Relaxed structures from a DFT study of Pb on Cu's site at the top of the slip by 1/2[1-10] on (110) in Cu (Fm-3m)

They can include metastable forms and reference structures, such as a clean host or a free molecule. Learned potentials proposed many of the starting structures, and made any amorphous part.

A guest at one site (Cu135Pb), relaxed in r2SCAN with the slip held:
136
Lattice="5.0568 -7.1514 0 5.0568 7.1514 0 0 -1.7878 21.5596" pbc="T T T"
Cu 3.794 -5.362 0.699
Cu 6.319 -5.362 0.699
Cu 1.264 -1.792 0.699
Cu 3.792 -1.783 0.705
Cu 6.322 -1.783 0.705
Cu 8.85 -1.792 0.699
Cu 3.79 1.786 0.703
Cu 6.323 1.786 0.703
Cu 5.057 -7.152 1.948
Cu 2.53 -3.576 1.955
Cu 5.057 -3.57 1.957
Cu 7.584 -3.576 1.955
Cu 2.525 0 1.958
Cu 5.057 0.002 1.964
Cu 7.588 0 1.958
Cu 5.057 3.569 1.956
Cu 3.793 -5.361 3.204
Cu 6.32 -5.361 3.204
Cu 1.264 -1.792 3.204
Cu 3.792 -1.783 3.219
Cu 6.322 -1.783 3.219
Cu 8.849 -1.792 3.204
Cu 3.79 1.784 3.22
Cu 6.323 1.784 3.22
Cu 5.057 -7.153 4.436
Cu 2.53 -3.576 4.462
Cu 5.057 -3.568 4.462
Cu 7.584 -3.576 4.462
Cu 2.53 0 4.469
Cu 5.057 0.001 4.486
Cu 7.583 0 4.469
Cu 5.057 3.569 4.462
Cu 3.788 -5.364 5.703
Cu 6.325 -5.364 5.703
Cu 1.269 -1.789 5.703
Cu 3.797 -1.786 5.742
Cu 6.316 -1.786 5.742
Cu 8.844 -1.789 5.703
Cu 3.796 1.788 5.741
Cu 6.318 1.788 5.741
Cu 5.057 -7.153 6.894
Cu 2.529 -3.576 6.96
Cu 5.057 -3.59 6.961
Cu 7.585 -3.576 6.96
Cu 2.55 0.001 6.976
Cu 5.057 0.003 7.007
Cu 7.563 0.001 6.976
Cu 5.057 3.588 6.963
Cu 3.727 -5.328 8.204
Cu 6.387 -5.328 8.204
Cu 1.331 -1.826 8.204
Cu 8.783 -1.826 8.204
Cu 3.821 -1.829 8.295
Cu 6.292 -1.829 8.295
Cu 3.82 1.831 8.298
Cu 6.293 1.831 8.298
Cu 5.057 -3.651 9.452
Cu 2.53 -3.575 9.481
Cu 7.583 -3.575 9.481
Cu 2.685 0 9.453
Cu 5.057 0.001 9.474
Cu 7.428 0 9.453
Cu 5.057 3.651 9.455
Pb 5.057 -7.152 9.594
Cu 5.057 -1.825 10.939
Cu 5.057 1.824 10.942
Cu 2.499 -1.788 10.996
Cu 7.615 -1.788 10.996
Cu 2.5 1.788 10.995
Cu 7.614 1.788 10.995
Cu 5.057 -5.234 11.195
Cu 5.057 5.235 11.197
Cu 3.797 -0.001 12.11
Cu 6.317 -0.001 12.11
Cu 3.77 -3.523 12.209
Cu 6.344 -3.523 12.209
Cu 3.77 3.524 12.212
Cu 6.344 3.524 12.212
Cu 1.267 0.001 12.253
Cu 8.846 0.001 12.253
Cu 2.517 -1.778 13.479
Cu 5.057 -1.76 13.451
Cu 7.597 -1.778 13.479
Cu 2.517 1.777 13.478
Cu 5.057 1.759 13.453
Cu 7.597 1.777 13.478
Cu 5.057 -5.342 13.565
Cu 5.057 5.344 13.567
Cu 3.788 -3.553 14.732
Cu 6.325 -3.553 14.732
Cu 3.786 0 14.701
Cu 6.327 0 14.701
Cu 3.789 3.553 14.734
Cu 6.324 3.553 14.734
Cu 1.26 0 14.758
Cu 8.854 0 14.758
Cu 5.057 -5.35 16.017
Cu 2.522 -1.786 15.986
Cu 5.057 -1.774 15.973
Cu 7.591 -1.786 15.986
Cu 2.523 1.786 15.987
Cu 5.057 1.773 15.975
Cu 7.59 1.786 15.987
Cu 5.057 5.35 16.019
Cu 3.791 -3.565 17.241
Cu 6.322 -3.565 17.241
Cu 3.788 -0.001 17.231
Cu 6.325 -0.001 17.231
Cu 3.792 3.565 17.242
Cu 6.322 3.565 17.242
Cu 1.261 0 17.253
Cu 8.853 0 17.253
Cu 5.057 -5.356 18.507
Cu 2.524 -1.788 18.496
Cu 5.057 -1.782 18.491
Cu 7.589 -1.788 18.496
Cu 2.525 1.787 18.496
Cu 5.057 1.781 18.491
Cu 7.588 1.787 18.496
Cu 5.057 5.358 18.507
Cu 3.789 -0.001 19.749
Cu 6.324 -0.001 19.749
Cu 3.792 -3.57 19.752
Cu 6.322 -3.57 19.752
Cu 1.262 0.001 19.755
Cu 8.852 0.001 19.755
Cu 3.793 3.57 19.752
Cu 6.321 3.57 19.752
Cu 5.057 -5.357 21.009
Cu 2.526 -1.788 21.007
Cu 5.057 -1.785 21.007
Cu 7.588 -1.788 21.007
Cu 2.526 1.788 21.006
Cu 5.057 1.782 21.004
Cu 7.587 1.788 21.006
Cu 5.057 5.36 21.008

A guest at one site (Cu135Pb), relaxed in r2SCAN with the slip held:
136
Lattice="5.0568 -7.1514 0 5.0568 7.1514 0 0 -1.7878 21.5596" pbc="T T T"
Cu 3.795 -5.363 0.699
Cu 6.321 -5.364 0.69
Cu 1.264 -1.793 0.699
Cu 3.793 -1.788 0.695
Cu 6.321 -1.784 0.696
Cu 8.849 -1.788 0.695
Cu 3.79 1.788 0.699
Cu 6.321 1.789 0.702
Cu 5.057 -7.154 1.952
Cu 2.531 -3.578 1.96
Cu 5.058 -3.574 1.951
Cu 7.584 -3.574 1.951
Cu 2.528 -0.002 1.952
Cu 5.056 0.003 1.958
Cu 7.586 0.003 1.958
Cu 5.054 3.573 1.96
Cu 3.793 -5.364 3.218
Cu 6.321 -5.364 3.192
Cu 1.264 -1.791 3.214
Cu 3.794 -1.788 3.207
Cu 6.321 -1.785 3.212
Cu 8.848 -1.788 3.207
Cu 3.792 1.788 3.218
Cu 6.321 1.789 3.222
Cu 5.054 -7.149 4.461
Cu 2.526 -3.578 4.477
Cu 5.054 -3.579 4.461
Cu 7.588 -3.579 4.461
Cu 2.531 0.002 4.461
Cu 5.06 0.004 4.476
Cu 7.582 0.004 4.476
Cu 5.06 3.573 4.477
Cu 3.779 -5.363 5.749
Cu 6.321 -5.365 5.678
Cu 1.264 -1.781 5.734
Cu 3.793 -1.788 5.707
Cu 6.321 -1.796 5.731
Cu 8.849 -1.788 5.707
Cu 3.806 1.788 5.749
Cu 6.321 1.789 5.753
Cu 5.01 -7.194 6.96
Cu 2.511 -3.555 6.989
Cu 5.01 -3.534 6.96
Cu 7.632 -3.534 6.96
Cu 2.575 -0.042 6.96
Cu 5.074 -0.02 6.987
Cu 7.568 -0.02 6.987
Cu 5.074 3.597 6.989
Cu 3.681 -5.364 8.334
Cu 6.321 -1.856 8.312
Cu 3.793 -1.788 8.256
Cu 8.849 -1.788 8.256
Cu 1.264 -1.721 8.315
Cu 3.904 1.788 8.334
Cu 6.321 1.788 8.299
Pb 6.321 -5.363 8.439
Cu 2.47 -3.533 9.457
Cu 5.115 -0.043 9.454
Cu 7.527 -0.043 9.454
Cu 5.115 3.618 9.457
Cu 4.896 -7.243 9.598
Cu 4.895 -3.484 9.597
Cu 7.747 -3.484 9.597
Cu 2.689 -0.091 9.598
Cu 5.029 1.786 10.933
Cu 7.613 1.786 10.933
Cu 5.059 -5.363 11.042
Cu 2.527 1.788 11.042
Cu 2.519 -1.849 11.061
Cu 5.067 -1.725 11.059
Cu 7.575 -1.725 11.059
Cu 5.066 5.302 11.061
Cu 3.808 -3.584 12.171
Cu 6.321 -3.554 12.156
Cu 1.264 -0.02 12.155
Cu 3.777 0.008 12.173
Cu 8.865 0.008 12.173
Cu 6.321 0.057 12.171
Cu 6.321 3.517 12.17
Cu 3.778 3.568 12.171
Cu 5.069 -5.363 13.48
Cu 2.526 -1.802 13.488
Cu 5.058 -1.774 13.486
Cu 7.584 -1.774 13.486
Cu 2.516 1.788 13.48
Cu 5.042 1.788 13.455
Cu 7.6 1.788 13.455
Cu 5.059 5.349 13.488
Cu 3.797 -3.578 14.713
Cu 6.321 -3.569 14.711
Cu 1.264 -0.006 14.711
Cu 3.787 0.003 14.712
Cu 6.321 0.014 14.71
Cu 8.854 0.003 14.712
Cu 3.788 3.573 14.713
Cu 6.321 3.562 14.712
Cu 5.06 -5.363 15.975
Cu 2.528 -1.793 15.979
Cu 5.056 -1.783 15.978
Cu 7.586 -1.783 15.978
Cu 2.525 1.788 15.975
Cu 5.053 1.787 15.972
Cu 7.589 1.787 15.972
Cu 5.057 5.359 15.979
Cu 3.794 -3.576 17.228
Cu 6.321 -3.572 17.226
Cu 1.264 -0.002 17.226
Cu 3.791 0.001 17.228
Cu 6.321 0.004 17.227
Cu 8.851 0.001 17.228
Cu 3.791 3.575 17.228
Cu 6.321 3.571 17.228
Cu 5.059 -5.363 18.485
Cu 2.528 -1.79 18.488
Cu 5.056 -1.785 18.487
Cu 7.586 -1.785 18.487
Cu 2.526 1.788 18.485
Cu 5.054 1.787 18.486
Cu 7.588 1.787 18.486
Cu 5.057 5.362 18.488
Cu 3.794 -3.576 19.742
Cu 6.321 -3.573 19.741
Cu 1.264 -0.001 19.741
Cu 3.79 0.001 19.744
Cu 6.321 0.001 19.743
Cu 8.852 0.001 19.744
Cu 3.791 3.575 19.742
Cu 6.321 3.572 19.743
Cu 5.058 -5.362 20.999
Cu 2.528 -1.79 21
Cu 5.056 -1.785 21.002
Cu 7.586 -1.785 21.002
Cu 2.527 1.789 20.999
Cu 5.055 1.786 21.002
Cu 7.587 1.786 21.002
Cu 5.057 5.362 21

A guest at one site (Cu135Pb), relaxed in r2SCAN with the slip held:
136
Lattice="5.0568 -7.1514 0 5.0568 7.1514 0 0 -1.7878 21.5596" pbc="T T T"
Cu 3.793 -5.36 0.681
Cu 6.32 -5.36 0.681
Cu 1.264 -1.792 0.682
Cu 3.791 -1.783 0.694
Cu 6.322 -1.783 0.694
Cu 8.85 -1.792 0.682
Cu 3.79 1.783 0.696
Cu 6.324 1.783 0.696
Cu 5.057 -7.152 1.917
Cu 2.529 -3.576 1.943
Cu 5.057 -3.568 1.945
Cu 7.584 -3.576 1.943
Cu 5.057 3.568 1.947
Cu 2.526 0 1.953
Cu 5.057 0 1.962
Cu 7.587 0 1.953
Cu 3.79 -5.36 3.191
Cu 6.324 -5.36 3.191
Cu 1.267 -1.792 3.192
Cu 3.794 -1.783 3.22
Cu 6.319 -1.783 3.22
Cu 8.847 -1.792 3.192
Cu 3.793 1.784 3.22
Cu 6.32 1.784 3.22
Cu 5.057 -7.152 4.377
Cu 2.529 -3.576 4.45
Cu 7.585 -3.576 4.45
Cu 5.057 -3.575 4.462
Cu 2.54 0.001 4.481
Cu 5.057 0.002 4.496
Cu 7.573 0.001 4.481
Cu 5.057 3.574 4.465
Cu 3.736 -5.291 5.701
Cu 6.377 -5.291 5.701
Cu 1.321 -1.861 5.701
Cu 8.793 -1.861 5.701
Cu 3.809 -1.818 5.754
Cu 6.305 -1.818 5.754
Cu 3.809 1.819 5.757
Cu 6.304 1.819 5.757
Pb 5.057 -7.151 7.044
Cu 2.528 -3.576 7.044
Cu 5.057 -3.602 7.028
Cu 7.585 -3.576 7.044
Cu 2.637 0 7.006
Cu 5.057 0 6.997
Cu 7.476 0 7.006
Cu 5.057 3.602 7.03
Cu 3.8 -1.809 8.319
Cu 6.314 -1.809 8.319
Cu 3.799 1.808 8.323
Cu 6.314 1.808 8.323
Cu 3.754 -5.307 8.46
Cu 6.359 -5.307 8.46
Cu 1.303 -1.844 8.458
Cu 8.811 -1.844 8.458
Cu 5.057 -3.529 9.522
Cu 2.579 -0.002 9.491
Cu 5.057 -0.001 9.45
Cu 7.534 -0.002 9.491
Cu 5.057 3.531 9.524
Cu 2.529 -3.575 9.561
Cu 7.585 -3.575 9.561
Cu 5.057 -7.151 9.683
Cu 5.057 -5.298 11.028
Cu 2.509 -1.765 11.007
Cu 7.604 -1.765 11.007
Cu 5.057 -1.744 11.003
Cu 5.057 1.743 11.003
Cu 2.509 1.764 11.004
Cu 7.605 1.764 11.004
Cu 5.057 5.3 11.029
Cu 3.785 -3.545 12.154
Cu 6.329 -3.545 12.154
Cu 1.245 0 12.152
Cu 3.782 0 12.176
Cu 6.332 0 12.176
Cu 8.869 0 12.152
Cu 3.785 3.545 12.154
Cu 6.328 3.545 12.154
Cu 5.057 -5.348 13.465
Cu 2.518 -1.786 13.462
Cu 5.057 -1.781 13.464
Cu 7.596 -1.786 13.462
Cu 2.519 1.786 13.461
Cu 5.057 1.781 13.466
Cu 7.595 1.786 13.461
Cu 5.057 5.348 13.466
Cu 3.791 -3.569 14.7
Cu 6.323 -3.569 14.7
Cu 1.259 0 14.697
Cu 3.788 0 14.707
Cu 6.325 0 14.707
Cu 8.855 0 14.697
Cu 3.792 3.569 14.701
Cu 6.322 3.569 14.701
Cu 5.057 -5.358 15.962
Cu 2.525 -1.788 15.964
Cu 5.057 -1.785 15.966
Cu 7.589 -1.788 15.964
Cu 2.526 1.788 15.963
Cu 5.057 1.784 15.967
Cu 7.588 1.788 15.963
Cu 5.057 5.36 15.963
Cu 3.791 -3.572 17.217
Cu 6.322 -3.572 17.217
Cu 1.262 0.001 17.214
Cu 3.79 -0.001 17.221
Cu 6.323 -0.001 17.221
Cu 8.851 0.001 17.214
Cu 3.793 3.573 17.217
Cu 6.321 3.573 17.217
Cu 5.057 -5.359 18.474
Cu 2.525 -1.788 18.477
Cu 5.057 -1.787 18.479
Cu 7.588 -1.788 18.477
Cu 2.527 1.788 18.475
Cu 5.057 1.784 18.478
Cu 7.587 1.788 18.475
Cu 5.057 5.363 18.473
Cu 3.791 -3.573 19.735
Cu 6.322 -3.573 19.735
Cu 1.262 0.002 19.729
Cu 3.79 -0.003 19.737
Cu 6.323 -0.003 19.737
Cu 8.851 0.002 19.729
Cu 3.794 3.573 19.731
Cu 6.32 3.573 19.731
Cu 5.057 -5.357 20.99
Cu 2.525 -1.788 20.993
Cu 5.057 -1.787 20.998
Cu 7.588 -1.788 20.993
Cu 2.528 1.788 20.989
Cu 5.057 1.781 20.993
Cu 7.586 1.788 20.989
Cu 5.057 5.364 20.982

A guest at one site (Cu135Pb), relaxed in r2SCAN with the slip held:
136
Lattice="5.0568 -7.1514 0 5.0568 7.1514 0 0 -1.7878 21.5596" pbc="T T T"
Pb 6.321 -5.363 0.714
Cu 1.264 -1.778 0.717
Cu 3.793 -1.788 0.715
Cu 6.321 -1.798 0.714
Cu 8.849 -1.788 0.715
Cu 3.904 1.788 0.715
Cu 6.321 1.788 0.715
Cu 8.738 1.788 0.715
Cu 2.514 -3.555 1.995
Cu 5.072 -0.021 1.994
Cu 7.57 -0.021 1.994
Cu 5.072 3.596 1.995
Cu 5.003 -7.227 2.058
Cu 5.003 -3.499 2.059
Cu 7.639 -3.499 2.059
Cu 2.582 -0.075 2.058
Cu 3.784 -5.364 3.27
Cu 1.264 -1.795 3.293
Cu 3.792 -1.787 3.309
Cu 6.321 -1.779 3.29
Cu 8.85 -1.787 3.309
Cu 3.801 1.787 3.27
Cu 6.321 1.786 3.25
Cu 6.321 -5.363 3.387
Cu 2.528 -3.583 4.53
Cu 5.057 0.006 4.53
Cu 7.585 0.006 4.53
Cu 5.057 3.568 4.53
Cu 5.055 -7.156 4.561
Cu 5.055 -3.57 4.561
Cu 7.587 -3.57 4.561
Cu 2.53 -0.004 4.561
Cu 3.796 -5.363 5.804
Cu 6.321 -5.363 5.848
Cu 1.264 -1.797 5.813
Cu 3.792 -1.788 5.816
Cu 6.321 -1.778 5.811
Cu 8.85 -1.788 5.816
Cu 3.789 1.788 5.804
Cu 6.321 1.787 5.791
Cu 2.53 -3.581 7.041
Cu 5.054 0.005 7.041
Cu 7.588 0.005 7.041
Cu 5.055 3.57 7.041
Cu 5.058 -7.156 7.056
Cu 5.057 -3.571 7.055
Cu 7.584 -3.571 7.055
Cu 2.527 -0.004 7.056
Cu 6.321 1.787 8.344
Cu 3.797 -5.363 8.352
Cu 6.321 -5.363 8.371
Cu 1.264 -1.793 8.356
Cu 3.792 -1.788 8.358
Cu 6.321 -1.782 8.354
Cu 8.85 -1.788 8.358
Cu 3.788 1.788 8.352
Cu 5.057 -7.154 9.504
Cu 2.528 -3.581 9.496
Cu 5.057 -3.571 9.504
Cu 7.585 -3.571 9.504
Cu 2.528 -0.003 9.504
Cu 5.055 0.004 9.495
Cu 7.587 0.004 9.495
Cu 5.057 3.571 9.496
Cu 5.058 -5.363 10.974
Cu 2.528 -1.794 10.974
Cu 5.056 -1.781 10.976
Cu 7.586 -1.781 10.976
Cu 2.528 1.789 10.974
Cu 5.055 1.786 10.976
Cu 7.587 1.786 10.976
Cu 5.057 5.358 10.974
Cu 3.794 -3.576 12.119
Cu 6.321 -3.571 12.117
Cu 1.264 -0.002 12.114
Cu 3.789 0 12.121
Cu 6.321 0.003 12.124
Cu 8.853 0 12.121
Cu 3.791 3.575 12.119
Cu 6.321 3.571 12.121
Cu 5.059 -5.361 13.424
Cu 2.527 -1.791 13.425
Cu 5.056 -1.784 13.429
Cu 7.586 -1.784 13.429
Cu 2.526 1.79 13.424
Cu 5.054 1.785 13.429
Cu 7.588 1.785 13.429
Cu 5.058 5.36 13.425
Cu 3.794 -3.576 14.661
Cu 6.321 -3.569 14.662
Cu 1.264 0 14.65
Cu 3.789 0 14.666
Cu 6.321 0.001 14.672
Cu 8.853 0 14.666
Cu 3.792 3.576 14.661
Cu 6.321 3.568 14.665
Cu 5.058 -5.359 15.921
Cu 2.527 -1.792 15.921
Cu 5.055 -1.782 15.933
Cu 7.587 -1.782 15.933
Cu 2.527 1.792 15.921
Cu 5.053 1.783 15.935
Cu 7.588 1.783 15.935
Cu 5.058 5.359 15.921
Cu 1.264 -0.001 17.145
Cu 3.794 -3.576 17.175
Cu 6.321 -3.565 17.178
Cu 3.789 0 17.188
Cu 6.321 0.001 17.199
Cu 8.852 0 17.188
Cu 3.792 3.576 17.175
Cu 6.321 3.566 17.181
Cu 5.055 -5.359 18.426
Cu 2.53 -1.794 18.427
Cu 2.53 1.793 18.426
Cu 5.055 5.358 18.427
Cu 5.057 -1.78 18.457
Cu 7.585 -1.78 18.457
Cu 5.057 1.781 18.457
Cu 7.585 1.781 18.457
Cu 1.264 -0.001 19.604
Cu 3.793 -3.576 19.682
Cu 6.321 -3.568 19.699
Cu 3.801 0.001 19.721
Cu 6.321 0.002 19.741
Cu 8.841 0.001 19.721
Cu 3.793 3.575 19.682
Cu 6.321 3.566 19.702
Cu 5.002 -5.287 20.933
Cu 2.583 -1.865 20.932
Cu 2.583 1.864 20.933
Cu 5.003 5.287 20.932
Cu 5.071 -1.808 20.995
Cu 7.57 -1.808 20.995
Cu 5.072 1.809 20.996
Cu 7.57 1.809 20.996

A guest at one site (Cu135Pb), relaxed in r2SCAN with the slip held:
136
Lattice="5.0568 -7.1514 0 5.0568 7.1514 0 0 -1.7878 21.5596" pbc="T T T"
Cu 1.249 -1.768 0.731
Cu 8.864 -1.768 0.731
Cu 3.808 1.767 0.729
Cu 6.306 1.767 0.729
Cu 3.738 -1.711 0.794
Cu 6.375 -1.711 0.794
Cu 1.319 1.712 0.793
Cu 8.795 1.712 0.793
Cu 5.057 -7.159 2.025
Cu 2.519 -3.576 2.004
Cu 7.594 -3.576 2.004
Cu 2.528 0 2.042
Cu 5.057 0.009 2.023
Cu 7.585 0 2.042
Cu 5.057 3.574 1.985
Cu 5.057 -3.575 2.118
Cu 3.791 -5.368 3.301
Cu 6.323 -5.368 3.301
Cu 1.263 -1.795 3.271
Cu 3.791 -1.782 3.301
Cu 6.323 -1.782 3.301
Cu 8.85 -1.795 3.271
Cu 3.793 1.794 3.27
Cu 6.321 1.794 3.27
Cu 5.057 -7.161 4.541
Cu 2.531 -3.576 4.533
Cu 7.582 -3.576 4.533
Cu 2.528 0 4.545
Cu 5.057 0.009 4.539
Cu 7.586 0 4.545
Cu 5.057 3.575 4.523
Cu 5.057 -3.575 4.572
Cu 3.794 -5.367 5.811
Cu 6.32 -5.367 5.811
Cu 1.266 -1.793 5.797
Cu 3.793 -1.784 5.811
Cu 6.32 -1.784 5.811
Cu 8.848 -1.793 5.797
Cu 3.79 1.793 5.796
Cu 6.324 1.793 5.796
Cu 5.057 -7.157 7.041
Cu 2.531 -3.576 7.039
Cu 7.582 -3.576 7.039
Cu 2.528 0 7.043
Cu 5.057 0.007 7.04
Cu 7.586 0 7.043
Cu 5.057 3.575 7.035
Cu 5.057 -3.576 7.051
Cu 1.265 -1.791 8.344
Cu 3.793 -1.786 8.35
Cu 6.32 -1.786 8.35
Cu 8.848 -1.791 8.344
Cu 3.79 1.79 8.343
Cu 6.323 1.79 8.343
Cu 3.794 -5.365 8.351
Cu 6.319 -5.365 8.351
Cu 5.057 -7.157 9.493
Cu 2.529 -3.576 9.491
Cu 5.057 -3.573 9.497
Cu 7.584 -3.576 9.491
Cu 2.528 0 9.493
Cu 5.057 0.005 9.492
Cu 7.586 0 9.493
Cu 5.057 3.574 9.49
Cu 5.057 -5.366 10.963
Cu 2.529 -1.788 10.967
Cu 5.057 -1.782 10.967
Cu 7.584 -1.788 10.967
Cu 2.528 1.788 10.969
Cu 5.057 1.79 10.97
Cu 7.586 1.788 10.969
Cu 5.057 5.358 10.968
Cu 3.794 -3.574 12.109
Cu 6.319 -3.574 12.109
Cu 1.263 -0.002 12.11
Cu 3.791 0.003 12.117
Cu 6.322 0.003 12.117
Cu 8.85 -0.002 12.11
Cu 3.79 3.574 12.117
Cu 6.323 3.574 12.117
Cu 5.057 -5.364 13.409
Cu 2.529 -1.788 13.417
Cu 5.057 -1.782 13.419
Cu 7.584 -1.788 13.417
Cu 2.525 1.788 13.421
Cu 5.057 1.789 13.426
Cu 7.588 1.788 13.421
Cu 5.057 5.357 13.42
Cu 3.794 -3.572 14.649
Cu 6.32 -3.572 14.649
Cu 1.263 -0.004 14.649
Cu 8.85 -0.004 14.649
Cu 3.791 0.005 14.663
Cu 6.323 0.005 14.663
Cu 3.79 3.571 14.664
Cu 6.324 3.571 14.664
Cu 5.057 -5.364 15.888
Cu 2.529 -1.788 15.916
Cu 5.057 -1.778 15.919
Cu 7.584 -1.788 15.916
Cu 2.526 1.788 15.927
Cu 5.057 1.788 15.938
Cu 7.588 1.788 15.927
Cu 5.057 5.354 15.921
Cu 3.791 -3.571 17.159
Cu 6.323 -3.571 17.159
Cu 1.266 -0.005 17.16
Cu 3.793 0.007 17.189
Cu 6.32 0.007 17.189
Cu 8.847 -0.005 17.16
Cu 3.793 3.57 17.19
Cu 6.321 3.57 17.19
Cu 5.057 -5.364 18.342
Cu 2.529 -1.788 18.418
Cu 5.057 -1.78 18.435
Cu 7.585 -1.788 18.418
Cu 5.057 5.354 18.437
Cu 2.537 1.789 18.456
Cu 5.057 1.789 18.475
Cu 7.576 1.789 18.456
Cu 3.738 -3.5 19.667
Cu 6.376 -3.5 19.667
Cu 1.319 -0.077 19.667
Cu 8.795 -0.077 19.667
Cu 3.807 -0.02 19.729
Cu 6.306 -0.02 19.729
Cu 3.808 3.596 19.731
Cu 6.306 3.596 19.731
Pb 5.057 -5.364 21.01
Cu 2.528 -1.788 21.01
Cu 5.057 -1.797 21.009
Cu 7.585 -1.788 21.01
Cu 2.64 1.788 21.01
Cu 5.057 1.788 21.01
Cu 7.474 1.788 21.01
Cu 5.057 5.373 21.011
